Relaxed structures from a DFT study of La in place of Zr at the 180° domain wall on (010) in polar orthorhombic (Pca21) ZrO2

They can include metastable forms and reference structures, such as a clean host or a free molecule. Learned potentials proposed many of the starting structures, and made any amorphous part.

The defect with the wall at one place (LaO112Zr55, charge -1), relaxed in r2SCAN+rVV10:
168
Lattice="5.0826 5.2714 0 -5.0826 5.2714 0 0.0007 0.0002 35.3542" pbc="T T T"
O -1.306 1.378 0.258
O -3.847 6.523 0.258
O 1.236 6.524 0.258
O -1.306 6.65 0.258
Zr 0.002 2.809 1.176
Zr -2.539 5.093 1.176
Zr 2.543 5.093 1.176
Zr 0.001 8.081 1.176
O -3.179 3.303 2.153
O 1.904 3.303 2.153
O -0.637 4.599 2.153
O -0.638 9.87 2.153
O -0.619 1.963 2.927
O -3.16 5.939 2.927
O 1.922 5.939 2.927
O -0.619 7.234 2.927
Zr 0.034 0.168 3.88
Zr 0.034 5.439 3.88
Zr -2.507 7.734 3.88
Zr 2.576 7.734 3.88
O -1.234 3.873 4.844
O -3.775 4.029 4.844
O 1.307 4.029 4.844
O -1.234 9.144 4.844
O 1.31 1.394 5.263
O -1.232 6.508 5.263
O 3.851 6.508 5.263
O 1.31 6.665 5.263
Zr 0.038 2.804 6.217
Zr -2.503 5.098 6.218
Zr 2.579 5.098 6.217
Zr 0.038 8.076 6.217
O -3.151 3.303 7.179
O 1.931 3.303 7.179
O -0.61 4.599 7.179
O -0.61 9.87 7.179
O -0.62 1.964 7.954
O -3.161 5.938 7.954
O 1.921 5.938 7.954
O -0.62 7.236 7.954
Zr 0.022 0.173 8.921
Zr 0.022 5.445 8.921
Zr -2.519 7.729 8.921
Zr 2.563 7.729 8.921
O 1.26 3.89 9.849
O -1.281 4.012 9.849
O 3.802 4.013 9.848
O 1.261 9.161 9.849
O 1.29 1.374 10.296
O -1.251 6.529 10.296
O 3.832 6.529 10.296
O 1.29 6.645 10.296
Zr -0.009 2.809 11.242
Zr -2.55 5.093 11.242
Zr 2.532 5.093 11.241
Zr -0.009 8.08 11.241
O -1.907 3.302 12.192
O 3.175 3.301 12.191
O 0.635 4.601 12.193
O 0.634 9.873 12.191
O 0.631 1.961 12.965
O -1.909 5.944 12.963
O 3.175 5.943 12.963
O 0.633 7.231 12.963
Zr -0.019 0.166 13.944
Zr -0.019 5.438 13.946
Zr -2.56 7.737 13.945
Zr 2.523 7.734 13.945
O 1.246 3.868 14.894
O -1.296 4.035 14.89
O 3.785 4.035 14.885
O 1.247 9.138 14.884
O -1.283 1.397 15.302
O -3.824 6.505 15.296
O 1.26 6.5 15.296
O -1.284 6.671 15.297
Zr -0.011 2.799 16.286
Zr -2.558 5.103 16.287
Zr 2.533 5.101 16.291
Zr -0.011 8.075 16.286
O -1.875 3.317 17.238
O -1.875 8.585 17.24
O 0.649 9.869 17.224
O 0.674 4.576 17.256
O 0.675 1.942 17.979
O 3.226 5.943 17.992
O -1.85 5.962 17.976
O 0.696 7.198 17.959
Zr 0.02 0.151 19.006
Zr 0.009 5.449 18.981
Zr -2.541 7.742 18.989
Zr 2.568 7.73 18.983
O 1.293 9.134 19.813
O 1.277 3.886 19.945
O -1.259 4.027 19.919
O 3.811 4.015 19.948
O -3.786 6.524 20.315
O 1.273 6.537 20.34
O -1.265 6.679 20.335
O -1.26 1.38 20.377
Zr 0 2.826 21.339
Zr -2.495 5.099 21.317
Zr 2.508 5.105 21.338
Zr 0.018 8.083 21.315
O -4.317 4.577 22.052
O -1.846 3.338 22.343
O 0.597 4.679 22.253
O 3.306 3.439 22.408
O 0.771 2.095 23
O -1.918 5.976 23.075
O 2.923 6.031 23.058
O 0.554 7.345 23.142
La -0.046 0.071 23.988
Zr -0.024 5.449 24.057
Zr -2.549 7.749 24.105
Zr 2.49 7.76 24.099
O 1.205 3.905 25.032
O -1.304 4.057 25.063
O 3.684 3.927 25.216
O 1.293 9.038 25.234
O -1.384 1.459 25.53
O 1.203 6.474 25.466
O -1.288 6.627 25.47
O -3.783 6.617 25.576
Zr -0.031 2.804 26.428
Zr -2.571 5.109 26.458
Zr 2.478 5.112 26.462
Zr -0.059 8.027 26.486
O 3.202 3.341 27.54
O -1.857 3.363 27.5
O 0.657 4.577 27.46
O 0.644 9.858 27.475
O 0.614 1.961 28.216
O -1.885 5.972 28.192
O 3.169 5.963 28.202
O 0.66 7.205 28.203
Zr -0.059 0.167 29.149
Zr -0.05 5.43 29.163
Zr -2.606 7.738 29.172
Zr 2.507 7.748 29.156
O 1.218 3.872 30.162
O -1.317 4.045 30.169
O 3.763 4.046 30.176
O 1.223 9.135 30.155
O -1.341 1.411 30.567
O -3.884 6.495 30.572
O 1.202 6.5 30.565
O -1.335 6.672 30.562
Zr -0.056 2.8 31.511
Zr -2.599 5.103 31.509
Zr 2.486 5.108 31.509
Zr -0.054 8.074 31.503
O -1.937 3.31 32.499
O 3.143 3.308 32.498
O 0.605 4.591 32.499
O 0.607 9.86 32.5
O 0.606 1.965 33.268
O -1.935 5.936 33.267
O 3.151 5.937 33.267
O 0.607 7.236 33.265
Zr -0.034 0.174 34.212
Zr -0.035 5.447 34.211
Zr -2.576 7.729 34.211
Zr 2.505 7.728 34.212
O -1.275 3.894 35.165
O -3.816 4.008 35.166
O 1.266 4.009 35.165
O -1.275 9.166 35.165

The defect with the wall at one place (LaO112Zr55, charge -1), relaxed in r2SCAN+rVV10:
168
Lattice="5.0826 5.2714 0 -5.0826 5.2714 0 0.0007 0.0002 35.3542" pbc="T T T"
O -1.229 1.373 0.205
O -3.77 6.528 0.204
O 1.312 6.528 0.204
O -1.229 6.644 0.204
Zr 0.071 2.809 1.15
Zr -2.471 5.093 1.15
Zr 2.612 5.093 1.15
Zr 0.071 8.08 1.149
O -3.114 3.301 2.099
O 1.969 3.301 2.101
O -0.574 4.6 2.102
O -0.572 9.873 2.099
O -0.569 1.96 2.873
O -3.113 5.943 2.872
O 1.971 5.943 2.872
O -0.571 7.23 2.872
Zr 0.081 0.165 3.853
Zr 0.082 5.437 3.854
Zr -2.46 7.734 3.853
Zr 2.623 7.737 3.853
O -1.183 3.867 4.802
O -3.722 4.035 4.793
O 1.359 4.035 4.798
O -1.184 9.137 4.792
O 1.346 1.397 5.21
O -1.197 6.499 5.204
O 3.886 6.505 5.204
O 1.346 6.67 5.205
Zr 0.074 2.798 6.194
Zr -2.47 5.101 6.199
Zr 2.621 5.102 6.196
Zr 0.074 8.075 6.194
O -3.145 3.313 7.149
O 1.938 3.317 7.147
O -0.586 9.869 7.132
O -0.611 4.575 7.164
O -0.612 1.941 7.887
O -3.163 5.943 7.901
O 1.913 5.962 7.884
O -0.633 7.197 7.867
Zr 0.044 0.151 8.914
Zr 0.055 5.448 8.89
Zr -2.505 7.729 8.892
Zr 2.605 7.741 8.898
O -1.229 9.133 9.722
O 1.322 4.027 9.828
O -1.214 3.885 9.854
O -3.748 4.014 9.856
O -1.21 6.537 10.248
O 3.849 6.522 10.222
O 1.328 6.678 10.244
O 1.323 1.379 10.285
Zr 0.064 2.825 11.248
Zr -2.444 5.104 11.247
Zr 2.558 5.099 11.226
Zr 0.045 8.083 11.224
O 4.38 4.575 11.962
O -0.533 4.677 12.161
O 1.909 3.336 12.251
O -3.243 3.438 12.317
O -0.708 2.094 12.909
O -2.86 6.03 12.966
O 1.981 5.975 12.984
O -0.491 7.343 13.05
La -4.972 5.341 13.897
Zr 0.088 5.447 13.966
Zr 2.613 7.747 14.014
Zr -2.426 7.759 14.008
O -1.14 3.903 14.941
O 1.369 4.055 14.972
O -3.62 3.925 15.125
O -1.228 9.035 15.143
O -1.139 6.472 15.374
O 1.352 6.626 15.379
O -3.634 6.729 15.439
O -1.236 1.343 15.485
Zr 0.095 2.802 16.338
Zr -2.413 5.109 16.371
Zr 2.635 5.107 16.367
Zr 0.122 8.025 16.395
O -3.138 3.339 17.449
O 1.92 3.361 17.409
O -0.593 4.574 17.369
O -0.581 9.855 17.384
O -0.551 1.958 18.125
O -3.106 5.961 18.111
O 1.948 5.97 18.101
O -0.598 7.202 18.111
Zr 0.121 0.165 19.058
Zr 0.112 5.428 19.072
Zr -2.444 7.745 19.065
Zr 2.669 7.736 19.082
O -1.155 3.87 20.071
O -3.701 4.043 20.085
O 1.38 4.043 20.078
O -1.161 9.133 20.064
O -1.136 1.222 20.481
O -1.14 6.498 20.474
O -3.68 6.68 20.476
O 1.398 6.67 20.472
Zr 0.119 2.798 21.42
Zr -2.424 5.106 21.418
Zr 2.662 5.101 21.418
Zr 0.116 8.072 21.412
O -3.081 3.307 22.407
O 1.999 3.308 22.408
O -0.543 4.589 22.408
O -0.545 9.858 22.409
O -0.544 1.963 23.177
O -3.089 5.935 23.176
O 1.997 5.935 23.176
O -0.546 7.235 23.174
Zr 0.096 0.172 24.121
Zr 0.097 5.445 24.119
Zr -2.444 7.727 24.121
Zr 2.638 7.727 24.12
O -3.746 3.893 25.073
O 1.337 3.893 25.074
O -1.204 4.007 25.074
O -1.205 9.278 25.074
O -1.175 1.251 25.521
O -1.175 6.523 25.521
O -3.716 6.648 25.521
O 1.367 6.649 25.521
Zr 0.059 2.808 26.439
Zr -2.482 5.092 26.439
Zr 2.6 5.092 26.439
Zr 0.06 8.079 26.439
O -1.843 3.302 27.416
O -4.385 4.598 27.416
O 0.698 4.598 27.416
O -1.843 8.573 27.416
O 0.68 1.962 28.19
O -1.862 5.938 28.19
O 3.221 5.938 28.19
O 0.68 7.234 28.19
Zr 0.027 0.167 29.142
Zr 0.027 5.439 29.143
Zr -2.514 7.733 29.143
Zr 2.568 7.733 29.143
O 1.296 3.872 30.107
O -1.246 4.029 30.107
O 3.837 4.029 30.107
O 1.296 9.144 30.107
O -1.248 1.393 30.526
O -3.79 6.508 30.526
O 1.293 6.508 30.526
O -1.248 6.664 30.526
Zr 0.024 2.804 31.48
Zr -2.518 5.097 31.48
Zr 2.565 5.097 31.48
Zr 0.024 8.075 31.48
O -1.869 3.303 32.442
O -4.411 4.598 32.442
O 0.672 4.598 32.442
O -1.869 8.574 32.442
O 0.682 1.964 33.217
O -1.86 5.937 33.217
O 3.223 5.937 33.217
O 0.682 7.236 33.217
Zr 0.04 0.173 34.184
Zr 0.04 5.444 34.184
Zr -2.501 7.728 34.184
Zr 2.581 7.729 34.184
O -1.198 3.89 35.112
O -3.74 4.012 35.111
O 1.343 4.012 35.112
O -1.198 9.161 35.111

The defect with the wall at one place (LaO112Zr55, charge -1), relaxed in r2SCAN+rVV10:
168
Lattice="5.0826 5.2714 0 -5.0826 5.2714 0 0.0007 0.0002 35.3542" pbc="T T T"
O -1.287 1.375 0.234
O -3.828 6.524 0.234
O 1.255 6.524 0.234
O -1.287 6.647 0.234
Zr 0.019 2.809 1.165
Zr -2.522 5.091 1.165
Zr 2.56 5.091 1.165
Zr 0.019 8.08 1.165
O -3.159 3.3 2.128
O 1.923 3.3 2.128
O -0.618 4.6 2.128
O -0.618 9.872 2.128
O -0.606 1.96 2.902
O -3.147 5.94 2.902
O 1.936 5.94 2.902
O -0.606 7.231 2.902
Zr 0.048 0.167 3.869
Zr 0.048 5.438 3.868
Zr -2.494 7.734 3.869
Zr 2.589 7.734 3.869
O -1.216 3.871 4.819
O -3.758 4.03 4.819
O 1.325 4.029 4.819
O -1.217 9.142 4.819
O 1.32 1.392 5.238
O -1.221 6.509 5.238
O 3.861 6.509 5.238
O 1.32 6.663 5.238
Zr 0.052 2.805 6.207
Zr -2.489 5.097 6.207
Zr 2.593 5.096 6.206
Zr 0.052 8.076 6.206
O -3.136 3.3 7.153
O 1.945 3.301 7.155
O -0.596 4.6 7.155
O -0.595 9.872 7.154
O -0.611 1.962 7.932
O -3.153 5.94 7.929
O 1.93 5.94 7.928
O -0.612 7.234 7.929
Zr 0.031 0.172 8.91
Zr 0.031 5.444 8.911
Zr -2.51 7.73 8.91
Zr 2.573 7.728 8.909
O 1.268 3.89 9.828
O -1.274 4.014 9.824
O 3.807 4.014 9.82
O 1.269 9.159 9.819
O 1.297 1.374 10.271
O -1.245 6.529 10.271
O 3.839 6.529 10.276
O 1.298 6.642 10.27
Zr -0.001 2.809 11.228
Zr -2.547 5.093 11.229
Zr 2.544 5.091 11.232
Zr 0 8.085 11.228
O 0.622 9.889 12.145
O -1.904 3.296 12.158
O 0.645 4.596 12.176
O -1.904 8.564 12.16
O 0.632 1.961 12.947
O -1.89 5.943 12.942
O 0.654 7.215 12.926
O 3.185 5.923 12.959
Zr 0.01 0.155 13.949
Zr -0.001 5.452 13.925
Zr -2.55 7.737 13.933
Zr 2.559 7.726 13.927
O 1.289 9.142 14.747
O 1.272 3.892 14.881
O -1.264 4.019 14.855
O 3.806 4.006 14.883
O -1.265 1.374 15.323
O -3.791 6.528 15.261
O 1.269 6.542 15.287
O -1.27 6.673 15.282
Zr -0.005 2.825 16.278
Zr -2.5 5.096 16.256
Zr 2.503 5.103 16.278
Zr 0.013 8.082 16.254
O -4.327 4.577 16.987
O 0.588 4.677 17.19
O -1.855 3.334 17.28
O 3.297 3.436 17.345
O 0.762 2.096 17.942
O -1.927 5.971 18.016
O 2.913 6.026 18.001
O 0.545 7.345 18.083
La -0.051 0.068 18.927
Zr -0.029 5.447 18.996
Zr -2.555 7.746 19.044
Zr 2.485 7.758 19.039
O 1.2 3.902 19.972
O -1.309 4.054 20.002
O 3.68 3.924 20.156
O 1.288 9.034 20.174
O 1.199 6.47 20.405
O -1.292 6.626 20.409
O -1.389 1.457 20.469
O -3.787 6.612 20.515
Zr -0.034 2.801 21.368
Zr -2.574 5.106 21.398
Zr 2.474 5.11 21.402
Zr -0.062 8.024 21.426
O -1.854 3.363 22.442
O 0.66 4.571 22.402
O 0.647 9.852 22.418
O 3.205 3.341 22.484
O -1.883 5.971 23.128
O 3.17 5.962 23.139
O 0.662 7.2 23.14
O 0.615 1.956 23.153
Zr -0.061 0.162 24.088
Zr -0.052 5.426 24.102
Zr -2.609 7.736 24.111
Zr 2.504 7.746 24.095
O 1.217 3.863 25.11
O -1.318 4.048 25.117
O 3.763 4.049 25.124
O 1.223 9.126 25.103
O -1.342 1.417 25.502
O -3.886 6.483 25.507
O 1.2 6.488 25.5
O -1.337 6.678 25.498
Zr -0.05 8.066 26.447
Zr -0.053 2.792 26.455
Zr -2.596 5.104 26.453
Zr 2.49 5.11 26.453
O -1.899 3.327 27.467
O 3.182 3.326 27.466
O 0.643 4.568 27.468
O 0.645 9.837 27.468
O 0.634 1.941 28.187
O -1.907 5.955 28.186
O 3.178 5.956 28.186
O 0.635 7.212 28.184
Zr -0.049 0.161 29.154
Zr -0.05 5.434 29.152
Zr -2.591 7.737 29.152
Zr 2.491 7.736 29.153
O 1.223 3.863 30.141
O -1.319 4.035 30.141
O 3.764 4.036 30.141
O 1.223 9.134 30.142
O -1.329 1.4 30.546
O -3.871 6.498 30.546
O 1.212 6.498 30.545
O -1.329 6.672 30.545
Zr -0.049 2.799 31.497
Zr -2.59 5.1 31.498
Zr 2.492 5.1 31.498
Zr -0.049 8.07 31.498
O -1.931 3.307 32.474
O 3.152 3.307 32.474
O 0.61 4.592 32.474
O 0.61 9.863 32.475
O 0.621 1.963 33.243
O -1.92 5.936 33.243
O 3.162 5.936 33.244
O 0.621 7.234 33.243
Zr -0.019 0.173 34.201
Zr -0.019 5.444 34.201
Zr -2.561 7.727 34.201
Zr 2.522 7.727 34.201
O -1.256 3.89 35.14
O -3.798 4.009 35.14
O 1.285 4.009 35.14
O -1.256 9.162 35.14

The defect with the wall at one place (LaO112Zr55, charge -1), relaxed in r2SCAN+rVV10:
168
Lattice="5.0826 5.2714 0 -5.0826 5.2714 0 0.0007 0.0002 35.3542" pbc="T T T"
O -1.284 1.375 0.234
O -3.825 6.525 0.234
O 1.257 6.524 0.234
O -1.284 6.646 0.234
Zr 0.022 2.808 1.165
Zr -2.519 5.091 1.165
Zr 2.563 5.091 1.165
Zr 0.022 8.08 1.165
O -3.16 3.301 2.131
O 1.923 3.301 2.131
O -0.618 4.598 2.131
O -0.618 9.869 2.131
O -0.604 1.958 2.9
O -3.145 5.941 2.9
O 1.938 5.941 2.9
O -0.603 7.229 2.9
Zr 0.055 0.164 3.869
Zr 0.055 5.436 3.868
Zr -2.486 7.735 3.869
Zr 2.597 7.735 3.868
O -1.208 3.865 4.826
O -3.749 4.034 4.828
O 1.333 4.034 4.827
O -1.208 9.136 4.828
O 1.328 1.399 5.234
O -1.214 6.5 5.234
O 3.869 6.5 5.235
O 1.328 6.67 5.234
Zr 0.056 2.799 6.212
Zr -2.484 5.1 6.212
Zr 2.598 5.1 6.212
Zr 0.057 8.07 6.212
O -3.16 3.318 7.182
O 1.92 3.319 7.184
O -0.619 4.582 7.18
O -0.622 9.851 7.184
O -0.628 1.939 7.91
O -3.168 5.962 7.909
O 1.916 5.96 7.911
O -0.626 7.211 7.912
Zr 0.058 0.163 8.911
Zr 0.06 5.431 8.914
Zr -2.482 7.738 8.914
Zr 2.599 7.738 8.915
O -3.743 4.039 9.85
O -1.195 3.862 9.854
O 1.345 4.035 9.861
O -1.198 9.134 9.866
O 1.33 1.397 10.265
O -1.209 6.503 10.267
O 3.873 6.503 10.27
O 1.33 6.66 10.266
Zr 0.063 2.799 11.259
Zr -2.475 5.095 11.253
Zr 2.612 5.093 11.256
Zr 0.073 8.076 11.256
O -3.094 3.273 12.149
O 1.946 3.303 12.193
O -0.584 4.596 12.197
O -0.583 9.865 12.21
O -0.594 1.948 12.977
O -3.144 5.939 12.956
O 1.929 5.931 12.972
O -0.608 7.223 12.96
Zr -2.509 7.734 13.949
Zr 2.59 7.716 13.937
Zr 0.049 0.158 13.991
Zr 0.031 5.449 13.956
O 1.297 9.134 14.737
O 1.278 3.906 14.882
O -1.262 4.008 14.861
O 3.808 3.991 14.882
O 1.311 1.401 15.29
O -1.245 6.543 15.312
O 1.297 6.657 15.318
O 3.838 6.524 15.356
Zr -0.006 2.829 16.281
Zr -2.504 5.08 16.267
Zr 2.497 5.097 16.286
Zr 0.007 8.087 16.251
O -4.391 4.63 16.928
O 0.545 4.697 17.173
O -1.905 3.315 17.265
O 3.255 3.416 17.329
O 0.713 2.124 17.979
O -1.971 5.953 18.04
O 2.87 5.998 18.035
O 0.514 7.375 18.1
La -0.049 0.066 18.924
Zr -0.035 5.455 19.001
Zr -2.568 7.747 19.05
Zr 2.48 7.749 19.05
O 1.2 3.914 19.976
O -1.307 4.05 19.997
O 3.679 3.921 20.151
O 1.29 9.04 20.176
O 1.196 6.479 20.412
O -1.295 6.623 20.413
O 1.293 1.345 20.521
O -1.386 1.45 20.475
Zr -0.034 2.804 21.369
Zr -2.573 5.108 21.398
Zr 2.476 5.11 21.401
Zr -0.063 8.027 21.427
O -1.858 3.363 22.439
O 0.657 4.574 22.403
O 0.644 9.855 22.417
O 3.201 3.343 22.481
O -1.887 5.971 23.131
O 3.166 5.962 23.142
O 0.658 7.204 23.142
O 0.612 1.96 23.156
Zr -0.062 0.165 24.089
Zr -0.052 5.428 24.103
Zr -2.609 7.738 24.112
Zr 2.503 7.747 24.096
O 1.217 3.865 25.11
O -1.318 4.049 25.116
O 3.762 4.049 25.124
O 1.223 9.129 25.103
O -1.342 1.418 25.503
O -3.885 6.485 25.508
O 1.201 6.49 25.501
O -1.337 6.679 25.499
Zr -0.049 8.068 26.448
Zr -0.052 2.794 26.455
Zr -2.595 5.106 26.454
Zr 2.49 5.111 26.454
O -1.898 3.329 27.467
O 3.182 3.328 27.466
O 0.644 4.57 27.468
O 0.645 9.839 27.468
O 0.634 1.942 28.187
O -1.907 5.957 28.186
O 3.179 5.957 28.187
O 0.636 7.214 28.184
Zr -0.047 0.162 29.154
Zr -0.049 5.435 29.153
Zr -2.589 7.738 29.153
Zr 2.492 7.737 29.154
O 1.224 3.864 30.141
O -1.318 4.036 30.141
O 3.765 4.037 30.141
O 1.224 9.135 30.142
O -1.328 1.401 30.546
O -3.869 6.499 30.546
O 1.213 6.499 30.545
O -1.328 6.672 30.546
Zr -0.047 2.8 31.498
Zr -2.588 5.1 31.498
Zr 2.494 5.1 31.498
Zr -0.048 8.071 31.499
O -1.929 3.307 32.475
O 3.154 3.308 32.475
O 0.612 4.593 32.475
O 0.613 9.864 32.475
O 0.624 1.963 33.243
O -1.918 5.937 33.243
O 3.165 5.937 33.243
O 0.624 7.234 33.243
Zr -0.017 0.173 34.201
Zr -0.017 5.444 34.201
Zr -2.558 7.727 34.201
Zr 2.525 7.727 34.201
O -1.254 3.89 35.141
O -3.795 4.009 35.141
O 1.288 4.009 35.141
O -1.254 9.162 35.141

The defect with the wall at one place (LaO112Zr55, charge -1), relaxed in r2SCAN+rVV10:
168
Lattice="5.0826 5.2714 0 -5.0826 5.2714 0 0.0007 0.0002 35.3542" pbc="T T T"
O -1.232 1.376 0.229
O -3.774 6.526 0.229
O 1.309 6.526 0.229
O -1.232 6.647 0.229
Zr 0.071 2.809 1.161
Zr -2.47 5.093 1.161
Zr 2.613 5.093 1.161
Zr 0.071 8.08 1.161
O -3.113 3.303 2.126
O 1.97 3.303 2.126
O -0.572 4.599 2.126
O -0.572 9.87 2.126
O -0.56 1.96 2.896
O -3.102 5.941 2.896
O 1.981 5.941 2.896
O -0.56 7.232 2.896
Zr 0.094 0.166 3.863
Zr 0.094 5.438 3.863
Zr -2.447 7.736 3.863
Zr 2.636 7.736 3.863
O -1.172 3.866 4.823
O -3.713 4.036 4.822
O 1.369 4.036 4.823
O -1.172 9.138 4.822
O -1.178 1.229 5.229
O -1.178 6.5 5.229
O -3.719 6.673 5.229
O 1.364 6.673 5.229
Zr 0.09 2.799 6.206
Zr -2.452 5.103 6.206
Zr 2.631 5.103 6.207
Zr 0.09 8.07 6.206
O -3.135 3.322 7.178
O 1.947 3.323 7.18
O -0.595 4.579 7.181
O -0.593 9.852 7.178
O -0.601 1.941 7.904
O -3.145 5.963 7.903
O 1.939 5.963 7.903
O -0.603 7.211 7.903
Zr 0.083 0.161 8.907
Zr 0.084 5.433 8.908
Zr -2.459 7.738 8.907
Zr 2.625 7.741 8.907
O -1.176 3.86 9.865
O -3.715 4.043 9.856
O 1.366 4.043 9.86
O -1.177 9.13 9.854
O -1.19 6.494 10.256
O 3.893 6.5 10.255
O -3.73 6.673 10.262
O 1.353 6.675 10.257
Zr 0.082 2.797 11.254
Zr -2.462 5.102 11.257
Zr 2.63 5.103 11.254
Zr 0.082 8.074 11.253
O -3.138 3.313 12.207
O 1.947 3.316 12.204
O -0.603 4.575 12.223
O -0.579 9.869 12.191
O -0.605 1.939 12.945
O 1.919 5.963 12.94
O -0.628 7.196 12.923
O -3.157 5.943 12.958
Zr 0.063 5.449 13.947
Zr -2.497 7.728 13.95
Zr 0.053 0.15 13.973
Zr 2.612 7.741 13.955
O -1.222 9.135 14.777
O -1.206 3.887 14.908
O -3.739 4.01 14.912
O 1.33 4.022 14.874
O -1.199 6.542 15.308
O 3.859 6.528 15.282
O -3.749 6.642 15.346
O 1.338 6.675 15.304
Zr 0.078 2.825 16.302
Zr -2.426 5.101 16.301
Zr 2.571 5.09 16.274
Zr 0.057 8.086 16.282
O 4.407 4.591 17.007
O -0.498 4.684 17.197
O 1.949 3.315 17.273
O -3.219 3.438 17.37
O -0.674 2.107 17.983
O -2.802 6.022 18.04
O 1.986 5.955 18.039
O -0.463 7.366 18.126
La -4.925 5.335 18.943
Zr 0.058 5.458 19.023
Zr 2.609 7.696 19.061
Zr -2.428 7.776 19.065
O 1.305 3.923 19.969
O -1.205 4.028 19.992
O -1.267 9.19 20.137
O 1.427 9.025 20.189
O 1.328 6.561 20.433
O -1.24 1.342 20.52
O -1.163 6.52 20.451
O -3.635 6.716 20.512
Zr 0.067 2.808 21.365
Zr -2.459 5.09 21.408
Zr 2.593 5.104 21.402
Zr 0.053 8.025 21.426
O -1.773 3.349 22.435
O -4.363 4.601 22.396
O 0.735 4.589 22.39
O -1.8 8.602 22.463
O 0.693 1.964 23.157
O 3.232 5.947 23.168
O -1.814 5.957 23.154
O 0.729 7.218 23.163
Zr 0.027 0.166 24.088
Zr 0.039 5.429 24.103
Zr -2.519 7.735 24.109
Zr 2.592 7.742 24.104
O 1.306 3.868 25.104
O -1.229 4.043 25.114
O 3.851 4.043 25.118
O 1.311 9.135 25.097
O -1.25 1.412 25.509
O -3.797 6.491 25.506
O 1.291 6.495 25.508
O -1.248 6.676 25.504
Zr -2.51 5.106 26.449
Zr 0.036 8.069 26.444
Zr 0.035 2.796 26.452
Zr 2.577 5.108 26.45
O -1.821 3.327 27.463
O -4.36 4.571 27.462
O 0.722 4.572 27.464
O -1.822 8.597 27.463
O 0.708 1.943 28.187
O -1.835 5.955 28.186
O 3.251 5.957 28.186
O 0.707 7.216 28.185
Zr 0.024 5.435 29.149
Zr -2.517 7.738 29.15
Zr 2.564 7.738 29.15
Zr 0.025 0.162 29.15
O 1.294 3.865 30.137
O -1.248 4.036 30.136
O 3.835 4.036 30.137
O 1.294 9.136 30.137
O -1.259 1.4 30.543
O -3.8 6.5 30.543
O 1.283 6.501 30.543
O -1.258 6.672 30.543
Zr 0.019 2.801 31.493
Zr -2.522 5.1 31.493
Zr 2.56 5.1 31.493
Zr 0.019 8.072 31.494
O -1.867 3.307 32.47
O -4.409 4.594 32.47
O 0.674 4.595 32.47
O -1.867 8.578 32.47
O 0.68 1.964 33.24
O -1.861 5.937 33.24
O 3.222 5.937 33.24
O 0.681 7.235 33.24
Zr 0.038 0.173 34.196
Zr 0.038 5.444 34.196
Zr -2.504 7.728 34.196
Zr 2.579 7.728 34.196
O -1.201 3.892 35.137
O -3.743 4.01 35.137
O 1.34 4.01 35.137
O -1.201 9.163 35.137
